Relaxed structures: Im-3m Li(100) on Pnma Ru4Si3(001)

10 cells of Li(100) on 6 of Ru4Si3(001), with [02-1] along [010]; the film is strained by +3.2% and −0.1% in the plane and −2.1% along its normal. The learned potential PET-MAD placed the film on the substrate, for up to three pairs of terminations. DFT then relaxed up to 6 Å on each side of the interface, with the rest of the substrate held and the rest of the film rigid, and the same atoms of each slab alone.

The interface (Li70Ru96Si72), relaxed in r2SCAN+rVV10:
238
Lattice="8.0143 0 0 0 15.5168 0 0 0 40.32" pbc="T T F"
Ru 1 1.693 6.981
Ru 5.007 1.693 6.981
Si 1.004 4.391 6.954
Si 5.011 4.391 6.954
Ru 1 6.865 6.981
Ru 5.007 6.865 6.981
Si 1.004 9.563 6.954
Si 5.011 9.563 6.954
Ru 1 12.037 6.981
Ru 5.007 12.037 6.981
Si 1.004 14.735 6.954
Si 5.011 14.735 6.954
Si 3.003 0.82 7.939
Si 7.01 0.82 7.939
Si 3.003 5.992 7.939
Si 7.01 5.992 7.939
Si 3.003 11.164 7.939
Si 7.01 11.164 7.939
Ru 3.006 3.535 8.027
Ru 7.013 3.535 8.027
Ru 3.006 8.707 8.027
Ru 7.013 8.707 8.027
Ru 3.006 13.879 8.027
Ru 7.013 13.879 8.027
Si 1.002 2.562 9.187
Si 5.009 2.562 9.187
Si 1.002 7.734 9.187
Si 5.009 7.734 9.187
Si 1.002 12.906 9.187
Si 5.009 12.906 9.187
Ru 1.001 5.17 9.303
Ru 5.008 5.17 9.303
Ru 1.001 10.343 9.303
Ru 5.008 10.343 9.303
Ru 1.001 15.515 9.303
Ru 5.008 15.515 9.303
Ru 3.006 1.77 10.243
Ru 7.013 1.77 10.243
Ru 3.006 6.943 10.243
Ru 7.013 6.943 10.243
Ru 3.006 12.115 10.243
Ru 7.013 12.115 10.243
Si 3.007 4.485 10.549
Si 7.014 4.485 10.549
Si 3.007 9.657 10.549
Si 7.014 9.657 10.549
Si 3.007 14.829 10.549
Si 7.014 14.829 10.549
Ru 1.003 3.389 11.446
Ru 5.01 3.389 11.446
Ru 1.003 8.561 11.446
Ru 5.01 8.561 11.446
Ru 1.003 13.733 11.446
Ru 5.01 13.733 11.446
Ru 1.002 0.796 11.913
Ru 5.009 0.796 11.913
Ru 1.002 5.968 11.913
Ru 5.009 5.968 11.913
Ru 1.002 11.141 11.913
Ru 5.009 11.141 11.913
Si 3.005 1.945 12.704
Si 7.013 1.945 12.704
Si 3.005 7.117 12.704
Si 7.013 7.117 12.704
Si 3.005 12.289 12.704
Si 7.013 12.289 12.704
Ru 3.005 4.352 13.142
Ru 7.013 4.352 13.142
Ru 3.005 9.524 13.142
Ru 7.013 9.524 13.142
Ru 3.005 14.696 13.142
Ru 7.013 14.696 13.142
Ru 1.002 2.539 14.124
Ru 5.009 2.539 14.124
Ru 1.002 7.711 14.124
Ru 5.009 7.711 14.124
Ru 1.002 12.883 14.124
Ru 5.009 12.883 14.124
Si 1.002 5.148 14.18
Si 5.009 5.148 14.18
Si 1.002 10.32 14.18
Si 5.009 10.32 14.18
Si 1.002 15.492 14.18
Si 5.009 15.492 14.18
Ru 3.005 0.896 15.442
Ru 7.013 0.896 15.442
Si 3.005 3.367 15.373
Si 7.013 3.367 15.373
Ru 3.005 6.068 15.442
Ru 7.013 6.068 15.442
Si 3.005 8.54 15.373
Si 7.013 8.54 15.373
Ru 3.005 11.24 15.442
Ru 7.013 11.24 15.442
Si 3.005 13.712 15.373
Si 7.013 13.712 15.373
Si 1.002 1.805 16.527
Si 5.009 1.805 16.527
Ru 1.002 4.276 16.458
Ru 5.009 4.276 16.458
Si 1.002 6.977 16.527
Si 5.009 6.977 16.527
Ru 1.002 9.448 16.458
Ru 5.009 9.448 16.458
Si 1.002 12.149 16.527
Si 5.009 12.149 16.527
Ru 1.002 14.621 16.458
Ru 5.009 14.621 16.458
Si 3.009 0.019 17.7
Si 7.011 0.015 17.707
Si 3.009 5.197 17.696
Si 7.009 5.2 17.703
Si 3.002 10.363 17.71
Si 7.017 10.369 17.697
Ru 3.008 2.618 17.757
Ru 7.01 2.624 17.757
Ru 3.004 7.8 17.761
Ru 7.013 7.789 17.755
Ru 3.002 12.963 17.762
Ru 7.016 12.968 17.763
Ru 1.001 0.82 18.76
Ru 5.01 0.808 18.774
Ru 1.004 5.984 18.762
Ru 5.006 5.989 18.773
Ru 1.002 11.153 18.783
Ru 5.01 11.164 18.757
Si 1.004 3.2 19.209
Si 5.006 3.19 19.209
Si 1 8.355 19.245
Si 5.011 8.354 19.235
Si 1.001 13.527 19.234
Si 5.008 13.529 19.266
Ru 3.005 4.379 19.948
Ru 7.001 9.544 19.946
Ru 7.011 4.376 19.954
Ru 3.02 9.544 19.976
Ru 2.995 14.726 19.953
Ru 7.022 14.72 19.976
Ru 2.995 1.793 20.45
Ru 7.022 1.786 20.429
Ru 2.988 6.96 20.449
Ru 7.032 6.958 20.443
Ru 3.028 12.138 20.449
Ru 6.992 12.129 20.454
Si 0.986 0.564 21.24
Si 4.979 10.861 21.214
Si 5.034 0.648 21.279
Si 1.003 5.762 21.26
Si 5.012 5.776 21.263
Si 1.029 10.95 21.269
Ru 1.012 3.411 21.613
Ru 4.99 3.39 21.612
Ru 1.02 13.718 21.65
Ru 5.038 8.508 21.664
Ru 0.981 8.599 21.654
Ru 4.996 13.822 21.669
Ru 6.981 10.414 22.532
Ru 3 0.106 22.558
Ru 7.037 0.076 22.615
Si 7 2.712 22.624
Ru 3.02 5.233 22.567
Ru 7.009 5.253 22.581
Ru 3.026 10.417 22.622
Si 2.999 2.678 22.743
Si 7.026 7.791 22.748
Si 3.006 7.902 22.669
Si 3.019 13.012 22.7
Si 7.01 13.067 22.665
Li 5.068 11.917 23.621
Li 0.882 1.57 23.711
Li 1.136 6.734 23.743
Li 0.972 11.876 23.74
Li 5.061 1.517 23.81
Li 5.107 4.229 23.917
Li 0.962 4.203 23.956
Li 4.872 6.726 24.017
Li 5.122 9.323 24.044
Li 0.742 9.38 24.044
Li 1.233 14.54 24.028
Li 4.787 14.523 24.262
Li 2.716 1.1 25.214
Li 6.916 2.948 25.233
Li 3.122 3.963 25.248
Li 7.289 5.937 25.214
Li 2.769 8.798 25.188
Li 3.171 11.683 25.188
Li 7.236 13.625 25.181
Li 6.8 10.883 25.294
Li 7.468 0.508 26.375
Li 2.495 6.383 26.493
Li 7.405 8.322 26.617
Li 2.553 14.188 26.671
Li 5.498 4.952 26.892
Li 1.02 11.204 26.877
Li 4.514 1.956 26.953
Li 0.988 3.463 27.007
Li 4.45 9.789 26.99
Li 5.515 12.754 27.056
Li 1.787 1.146 28.505
Li 6.596 2.698 28.505
Li 3.39 4.25 28.505
Li 0.184 5.801 28.505
Li 4.993 7.353 28.505
Li 1.787 8.905 28.505
Li 6.596 10.456 28.505
Li 3.39 12.008 28.505
Li 0.184 13.56 28.505
Li 4.993 15.111 28.505
Li 7.397 0.372 30.155
Li 4.191 1.924 30.155
Li 0.985 3.475 30.155
Li 5.794 5.027 30.155
Li 2.588 6.579 30.155
Li 7.397 8.13 30.155
Li 4.191 9.682 30.155
Li 0.985 11.234 30.155
Li 5.794 12.785 30.155
Li 2.588 14.337 30.155
Li 1.788 1.151 31.781
Li 6.597 2.703 31.781
Li 3.391 4.255 31.781
Li 0.186 5.806 31.781
Li 4.994 7.358 31.781
Li 1.788 8.91 31.781
Li 6.597 10.461 31.781
Li 3.391 12.013 31.781
Li 0.186 13.565 31.781
Li 4.994 15.116 31.781
Li 7.397 0.375 33.59
Li 4.192 1.926 33.59
Li 0.986 3.478 33.59
Li 5.795 5.03 33.59
Li 2.589 6.581 33.59
Li 7.397 8.133 33.59
Li 4.192 9.685 33.59
Li 0.986 11.236 33.59
Li 5.795 12.788 33.59
Li 2.589 14.34 33.59

The strained slab of Im-3m Li(100) alone (Li70), relaxed in r2SCAN+rVV10:
70
Lattice="8.0143 0 0 0 15.5168 0 0 0 24" pbc="T T F"
Li 7.395 0.371 6.913
Li 4.189 1.922 6.913
Li 0.983 3.474 6.913
Li 5.792 5.026 6.913
Li 2.586 6.577 6.913
Li 7.395 8.129 6.913
Li 4.189 9.681 6.913
Li 0.983 11.232 6.913
Li 5.792 12.784 6.913
Li 2.586 14.336 6.913
Li 1.785 1.147 8.722
Li 6.594 2.699 8.722
Li 3.388 4.25 8.722
Li 0.182 5.802 8.722
Li 4.991 7.354 8.722
Li 1.785 8.905 8.722
Li 6.594 10.457 8.722
Li 3.388 12.009 8.722
Li 0.182 13.56 8.722
Li 4.991 15.112 8.722
Li 7.394 0.368 10.349
Li 4.189 1.92 10.349
Li 0.983 3.472 10.349
Li 5.792 5.023 10.349
Li 2.586 6.575 10.349
Li 7.394 8.127 10.349
Li 4.189 9.678 10.349
Li 0.983 11.23 10.349
Li 5.792 12.782 10.349
Li 2.586 14.333 10.349
Li 1.784 1.142 12.002
Li 6.593 2.694 12.002
Li 3.387 4.246 12.002
Li 0.181 5.797 12.002
Li 4.99 7.349 12.002
Li 1.784 8.901 12.002
Li 6.593 10.452 12.002
Li 3.387 12.004 12.002
Li 0.181 13.556 12.002
Li 4.99 15.107 12.002
Li 7.394 0.368 13.652
Li 4.188 1.92 13.652
Li 0.983 3.471 13.652
Li 5.791 5.023 13.652
Li 2.586 6.575 13.652
Li 7.394 8.126 13.652
Li 4.188 9.678 13.652
Li 0.983 11.23 13.652
Li 5.791 12.781 13.652
Li 2.586 14.333 13.652
Li 1.786 1.147 15.278
Li 6.594 2.699 15.278
Li 3.389 4.251 15.278
Li 0.183 5.802 15.278
Li 4.992 7.354 15.278
Li 1.786 8.906 15.278
Li 6.594 10.457 15.278
Li 3.389 12.009 15.278
Li 0.183 13.561 15.278
Li 4.992 15.112 15.278
Li 7.395 0.371 17.087
Li 4.189 1.922 17.087
Li 0.983 3.474 17.087
Li 5.792 5.026 17.087
Li 2.586 6.577 17.087
Li 7.395 8.129 17.087
Li 4.189 9.681 17.087
Li 0.983 11.232 17.087
Li 5.792 12.784 17.087
Li 2.586 14.336 17.087

The interface (Li70Ru96Si72), relaxed in r2SCAN+rVV10:
238
Lattice="8.0143 0 0 0 15.5168 0 0 0 40.32" pbc="T T F"
Si 1.004 2.55 6.9
Si 5.011 2.55 6.9
Si 1.004 7.722 6.9
Si 5.011 7.722 6.9
Si 1.004 12.894 6.9
Si 5.011 12.894 6.9
Ru 1.006 5.031 6.999
Ru 5.013 5.031 6.999
Ru 1.006 10.203 6.999
Ru 5.013 10.203 6.999
Ru 1.006 15.375 6.999
Ru 5.013 15.375 6.999
Ru 3.008 1.786 7.82
Ru 7.015 1.786 7.82
Ru 3.008 6.959 7.82
Ru 7.015 6.959 7.82
Ru 3.008 12.131 7.82
Ru 7.015 12.131 7.82
Si 3.011 4.556 8.274
Si 7.018 4.556 8.274
Si 3.011 9.728 8.274
Si 7.018 9.728 8.274
Si 3.011 14.901 8.274
Si 7.018 14.901 8.274
Ru 1.004 3.359 9.149
Ru 5.011 3.359 9.149
Ru 1.004 8.531 9.149
Ru 5.011 8.531 9.149
Ru 1.004 13.703 9.149
Ru 5.011 13.703 9.149
Ru 1.003 0.775 9.568
Ru 5.01 0.775 9.568
Ru 1.003 5.948 9.568
Ru 5.01 5.948 9.568
Ru 1.003 11.12 9.568
Ru 5.01 11.12 9.568
Si 3.009 1.975 10.275
Si 7.016 1.975 10.275
Si 3.009 7.147 10.275
Si 7.016 7.147 10.275
Si 3.009 12.319 10.275
Si 7.016 12.319 10.275
Ru 3.006 4.358 10.777
Ru 7.013 4.358 10.777
Ru 3.006 9.53 10.777
Ru 7.013 9.53 10.777
Ru 3.006 14.703 10.777
Ru 7.013 14.703 10.777
Ru 1.002 2.539 11.767
Ru 5.009 2.539 11.767
Si 1.002 5.148 11.824
Si 5.009 5.148 11.824
Ru 1.002 7.711 11.767
Ru 5.009 7.711 11.767
Si 1.002 10.32 11.824
Si 5.009 10.32 11.824
Ru 1.002 12.883 11.767
Ru 5.009 12.883 11.767
Si 1.002 15.492 11.824
Si 5.009 15.492 11.824
Si 3.005 3.367 13.017
Si 7.013 3.367 13.017
Si 3.005 8.54 13.017
Si 7.013 8.54 13.017
Si 3.005 13.712 13.017
Si 7.013 13.712 13.017
Ru 3.005 0.896 13.086
Ru 7.013 0.896 13.086
Ru 3.005 6.068 13.086
Ru 7.013 6.068 13.086
Ru 3.005 11.24 13.086
Ru 7.013 11.24 13.086
Ru 1.002 4.276 14.102
Ru 5.009 4.276 14.102
Ru 1.002 9.448 14.102
Ru 5.009 9.448 14.102
Ru 1.002 14.621 14.102
Ru 5.009 14.621 14.102
Si 1.002 1.805 14.171
Si 5.009 1.805 14.171
Si 1.002 6.977 14.171
Si 5.009 6.977 14.171
Si 1.002 12.149 14.171
Si 5.009 12.149 14.171
Si 3.005 0.025 15.364
Si 7.013 0.025 15.364
Ru 3.005 2.633 15.421
Ru 7.013 2.633 15.421
Si 3.005 5.197 15.364
Si 7.013 5.197 15.364
Ru 3.005 7.806 15.421
Ru 7.013 7.806 15.421
Si 3.005 10.369 15.364
Si 7.013 10.369 15.364
Ru 3.005 12.978 15.421
Ru 7.013 12.978 15.421
Ru 1.002 0.82 16.402
Ru 5.009 0.82 16.402
Ru 1.002 5.992 16.402
Ru 5.009 5.992 16.402
Ru 1.002 11.165 16.402
Ru 5.009 11.165 16.402
Si 1.002 3.227 16.84
Si 5.009 3.227 16.84
Si 1.002 8.4 16.84
Si 5.009 8.4 16.84
Si 1.002 13.572 16.84
Si 5.009 13.572 16.84
Ru 3.005 4.376 17.631
Ru 7.013 4.376 17.631
Ru 3.005 9.548 17.631
Ru 7.013 9.548 17.631
Ru 3.005 14.721 17.631
Ru 7.013 14.721 17.631
Ru 3.005 1.787 18.103
Ru 7.015 1.784 18.097
Ru 3.007 6.953 18.101
Ru 7.012 6.962 18.097
Ru 3.006 12.132 18.099
Ru 7.012 12.127 18.107
Si 1.001 0.72 19.003
Si 5.01 0.714 18.994
Si 1.002 5.886 18.99
Si 5.01 5.891 19
Si 1.005 11.046 18.993
Si 5.006 11.044 18.994
Ru 1.003 3.433 19.288
Ru 5.01 3.432 19.284
Ru 1.001 8.59 19.29
Ru 5.011 8.589 19.289
Ru 1.002 13.786 19.275
Ru 5.008 13.787 19.289
Ru 3.006 0.028 20.291
Ru 7.012 0.022 20.293
Si 7.018 2.64 20.346
Ru 3.009 5.188 20.3
Ru 7.012 5.214 20.275
Ru 7.012 10.344 20.291
Ru 3.003 10.366 20.283
Si 3.004 2.64 20.369
Si 3.01 7.816 20.356
Si 7.013 7.813 20.382
Si 3.004 12.999 20.354
Si 7.01 12.996 20.358
Ru 0.993 1.648 21.509
Ru 5.022 1.651 21.492
Si 4.984 4.318 21.545
Ru 1.021 6.809 21.507
Ru 5.002 6.825 21.539
Ru 1.001 11.988 21.465
Ru 5 11.985 21.47
Si 1.001 14.654 21.548
Si 1.012 4.294 21.562
Si 0.994 9.465 21.569
Si 5.024 9.471 21.561
Si 5.01 14.672 21.603
Si 3.025 0.909 22.633
Ru 6.987 3.551 22.598
Si 7.026 6.093 22.627
Ru 3.018 8.722 22.622
Si 7.002 11.253 22.59
Ru 3.001 13.867 22.625
Ru 7.024 13.875 22.643
Si 7.004 0.874 22.681
Ru 3.007 3.511 22.668
Si 3.014 6.054 22.672
Ru 7.009 8.692 22.672
Si 2.992 11.248 22.676
Li 5.072 12.843 23.816
Li 5.05 2.414 23.919
Li 0.832 2.491 23.916
Li 0.984 5.053 23.922
Li 5.094 5.114 23.876
Li 1.119 7.66 23.901
Li 0.883 10.272 23.91
Li 0.987 12.812 23.871
Li 1.107 15.423 23.905
Li 5.042 10.21 23.956
Li 4.881 7.644 24.167
Li 4.89 15.351 24.18
Li 2.741 1.706 25.25
Li 3.158 4.502 25.233
Li 6.896 11.59 25.242
Li 3.124 12.371 25.229
Li 6.83 3.693 25.34
Li 7.249 6.527 25.278
Li 2.738 9.492 25.277
Li 7.312 14.391 25.293
Li 7.367 9.031 26.267
Li 2.56 7.013 26.544
Li 2.484 14.789 26.517
Li 7.477 1.218 26.642
Li 1.014 4.098 26.927
Li 5.448 13.403 26.909
Li 4.498 2.628 27
Li 4.501 10.428 26.989
Li 1.007 11.869 26.997
Li 5.5 5.615 27.055
Li 4.993 0.244 28.51
Li 1.788 1.795 28.51
Li 6.596 3.347 28.51
Li 3.39 4.899 28.51
Li 0.185 6.45 28.51
Li 4.993 8.002 28.51
Li 1.788 9.554 28.51
Li 6.596 11.105 28.51
Li 3.39 12.657 28.51
Li 0.185 14.209 28.51
Li 7.397 1.021 30.16
Li 4.192 2.573 30.16
Li 0.986 4.124 30.16
Li 5.795 5.676 30.16
Li 2.589 7.228 30.16
Li 7.397 8.779 30.16
Li 4.192 10.331 30.16
Li 0.986 11.883 30.16
Li 5.795 13.434 30.16
Li 2.589 14.986 30.16
Li 4.995 0.249 31.786
Li 1.789 1.8 31.786
Li 6.598 3.352 31.786
Li 3.392 4.904 31.786
Li 0.186 6.455 31.786
Li 4.995 8.007 31.786
Li 1.789 9.559 31.786
Li 6.598 11.11 31.786
Li 3.392 12.662 31.786
Li 0.186 14.214 31.786
Li 7.398 1.023 33.595
Li 4.192 2.575 33.595
Li 0.987 4.127 33.595
Li 5.795 5.679 33.595
Li 2.59 7.23 33.595
Li 7.398 8.782 33.595
Li 4.192 10.334 33.595
Li 0.987 11.885 33.595
Li 5.795 13.437 33.595
Li 2.59 14.989 33.595

The interface (Li70Ru96Si72), relaxed in r2SCAN+rVV10:
238
Lattice="8.0143 0 0 0 15.5168 0 0 0 40.32" pbc="T T F"
Ru 3.009 2.197 7.012
Ru 7.016 2.197 7.012
Ru 3.009 7.369 7.012
Ru 7.016 7.369 7.012
Ru 3.009 12.541 7.012
Ru 7.016 12.541 7.012
Si 3.006 4.885 7.096
Si 7.013 4.885 7.096
Si 3.006 10.058 7.096
Si 7.013 10.058 7.096
Si 3.006 15.23 7.096
Si 7.013 15.23 7.096
Ru 1.008 3.312 7.799
Ru 5.015 3.312 7.799
Ru 1.008 8.485 7.799
Ru 5.015 8.485 7.799
Ru 1.008 13.657 7.799
Ru 5.015 13.657 7.799
Ru 1.002 0.66 8.235
Ru 5.009 0.66 8.235
Ru 1.002 5.832 8.235
Ru 5.009 5.832 8.235
Ru 1.002 11.005 8.235
Ru 5.009 11.005 8.235
Si 3.007 1.732 9.289
Si 7.015 1.732 9.289
Si 3.007 6.904 9.289
Si 7.015 6.904 9.289
Si 3.007 12.076 9.289
Si 7.015 12.076 9.289
Ru 3.007 4.321 9.52
Ru 7.014 4.321 9.52
Ru 3.007 9.493 9.52
Ru 7.014 9.493 9.52
Ru 3.007 14.665 9.52
Ru 7.014 14.665 9.52
Ru 1.002 2.518 10.437
Ru 5.009 2.518 10.437
Ru 1.002 7.69 10.437
Ru 5.009 7.69 10.437
Ru 1.002 12.862 10.437
Ru 5.009 12.862 10.437
Si 1.003 5.127 10.539
Si 5.01 5.127 10.539
Si 1.003 10.299 10.539
Si 5.01 10.299 10.539
Si 1.003 15.472 10.539
Si 5.01 15.472 10.539
Si 3.005 3.367 11.723
Si 7.013 3.367 11.723
Si 3.005 8.54 11.723
Si 7.013 8.54 11.723
Si 3.005 13.712 11.723
Si 7.013 13.712 11.723
Ru 3.005 0.896 11.792
Ru 7.013 0.896 11.792
Ru 3.005 6.068 11.792
Ru 7.013 6.068 11.792
Ru 3.005 11.24 11.792
Ru 7.013 11.24 11.792
Ru 1.002 4.276 12.808
Ru 5.009 4.276 12.808
Ru 1.002 9.448 12.808
Ru 5.009 9.448 12.808
Ru 1.002 14.621 12.808
Ru 5.009 14.621 12.808
Si 1.002 1.805 12.877
Si 5.009 1.805 12.877
Si 1.002 6.977 12.877
Si 5.009 6.977 12.877
Si 1.002 12.149 12.877
Si 5.009 12.149 12.877
Si 3.005 0.025 14.07
Si 7.013 0.025 14.07
Ru 3.005 2.633 14.126
Ru 7.013 2.633 14.126
Si 3.005 5.197 14.07
Si 7.013 5.197 14.07
Ru 3.005 7.806 14.126
Ru 7.013 7.806 14.126
Si 3.005 10.369 14.07
Si 7.013 10.369 14.07
Ru 3.005 12.978 14.126
Ru 7.013 12.978 14.126
Ru 1.002 0.82 15.108
Ru 5.009 0.82 15.108
Ru 1.002 5.992 15.108
Ru 5.009 5.992 15.108
Ru 1.002 11.165 15.108
Ru 5.009 11.165 15.108
Si 1.002 3.227 15.546
Si 5.009 3.227 15.546
Si 1.002 8.4 15.546
Si 5.009 8.4 15.546
Si 1.002 13.572 15.546
Si 5.009 13.572 15.546
Ru 3.005 4.376 16.337
Ru 7.013 4.376 16.337
Ru 3.005 9.548 16.337
Ru 7.013 9.548 16.337
Ru 3.005 14.721 16.337
Ru 7.013 14.721 16.337
Ru 3.005 1.79 16.818
Ru 7.013 1.79 16.818
Ru 3.005 6.962 16.818
Ru 7.013 6.962 16.818
Ru 3.005 12.134 16.818
Ru 7.013 12.134 16.818
Si 1.003 0.713 17.662
Si 5.009 0.711 17.662
Si 1.002 5.883 17.667
Si 5.01 5.891 17.663
Si 1.003 11.06 17.662
Si 5.008 11.059 17.665
Ru 1.003 3.445 17.998
Ru 5.008 3.464 17.986
Ru 1.002 8.629 17.989
Ru 5.01 8.624 17.998
Ru 1.002 13.797 17.994
Ru 5.01 13.79 17.992
Ru 3.007 0.028 19.029
Ru 7.014 0.029 19.029
Ru 3.005 5.199 19.033
Ru 7.014 5.2 19.035
Ru 3.003 10.38 19.032
Ru 7.015 10.381 19.027
Si 3.006 2.63 19.068
Si 7.011 2.627 19.057
Si 3.003 7.795 19.058
Si 7.016 7.793 19.058
Si 3.006 12.963 19.06
Si 7.012 12.966 19.066
Ru 1.003 1.719 20.237
Ru 5.012 1.757 20.204
Si 1.007 4.418 20.231
Ru 1 6.917 20.227
Ru 5.008 6.888 20.225
Si 1.002 9.587 20.238
Si 5.004 9.59 20.24
Ru 1.006 12.085 20.232
Ru 5.006 12.075 20.237
Si 1 14.744 20.248
Si 5.014 14.754 20.221
Si 5.011 4.403 20.257
Ru 3.005 8.592 21.342
Ru 7.004 8.588 21.342
Si 2.986 0.828 21.392
Si 7.023 0.812 21.408
Ru 2.997 3.416 21.381
Ru 7.034 3.41 21.36
Si 3.019 5.996 21.412
Si 7.007 5.982 21.423
Si 7.012 11.166 21.402
Ru 3.017 13.765 21.355
Ru 7.005 13.763 21.364
Si 3.007 11.191 21.464
Ru 1.003 0.054 22.549
Ru 4.989 0.093 22.474
Si 1.012 2.613 22.55
Si 5.023 2.649 22.501
Ru 5.003 5.227 22.544
Ru 1.019 5.26 22.502
Si 4.997 7.809 22.484
Ru 0.997 10.407 22.51
Ru 5.021 10.418 22.533
Si 1.02 12.986 22.518
Si 0.991 7.803 22.559
Si 5 12.948 22.566
Li 3.093 1.652 23.726
Li 3.07 9.396 23.731
Li 6.993 1.592 23.779
Li 7.131 4.212 23.802
Li 3.044 6.745 23.824
Li 6.893 6.81 23.772
Li 6.998 9.367 23.796
Li 7.121 11.967 23.767
Li 3.05 14.483 23.826
Li 6.843 14.555 23.822
Li 2.873 4.189 24.086
Li 2.873 11.892 24.054
Li 1.155 1.077 25.103
Li 0.737 6.049 25.149
Li 4.896 8.139 25.145
Li 1.129 8.892 25.131
Li 4.829 0.259 25.222
Li 5.246 3.069 25.166
Li 5.29 10.987 25.163
Li 0.74 13.774 25.155
Li 5.382 5.578 26.173
Li 0.552 3.575 26.443
Li 0.483 11.331 26.394
Li 5.482 13.304 26.536
Li 7.031 0.659 26.817
Li 3.455 9.955 26.805
Li 3.491 2.178 26.938
Li 2.507 6.97 26.879
Li 7.02 8.423 26.887
Li 2.501 14.706 26.887
Li 1.391 1.454 28.407
Li 6.2 3.006 28.407
Li 2.994 4.558 28.407
Li 7.803 6.109 28.407
Li 4.597 7.661 28.407
Li 1.391 9.213 28.407
Li 6.2 10.764 28.407
Li 2.994 12.316 28.407
Li 7.803 13.868 28.407
Li 4.597 15.419 28.407
Li 7.001 0.68 30.058
Li 3.796 2.232 30.058
Li 0.59 3.783 30.058
Li 5.398 5.335 30.058
Li 2.193 6.887 30.058
Li 7.001 8.438 30.058
Li 3.796 9.99 30.058
Li 0.59 11.542 30.058
Li 5.398 13.093 30.058
Li 2.193 14.645 30.058
Li 1.393 1.459 31.684
Li 6.201 3.011 31.684
Li 2.996 4.563 31.684
Li 7.804 6.114 31.684
Li 4.599 7.666 31.684
Li 1.393 9.218 31.684
Li 6.201 10.77 31.684
Li 2.996 12.321 31.684
Li 7.804 13.873 31.684
Li 4.599 15.424 31.684
Li 7.002 0.683 33.493
Li 3.796 2.234 33.493
Li 0.591 3.786 33.493
Li 5.399 5.338 33.493
Li 2.193 6.889 33.493
Li 7.002 8.441 33.493
Li 3.796 9.993 33.493
Li 0.591 11.544 33.493
Li 5.399 13.096 33.493
Li 2.193 14.648 33.493
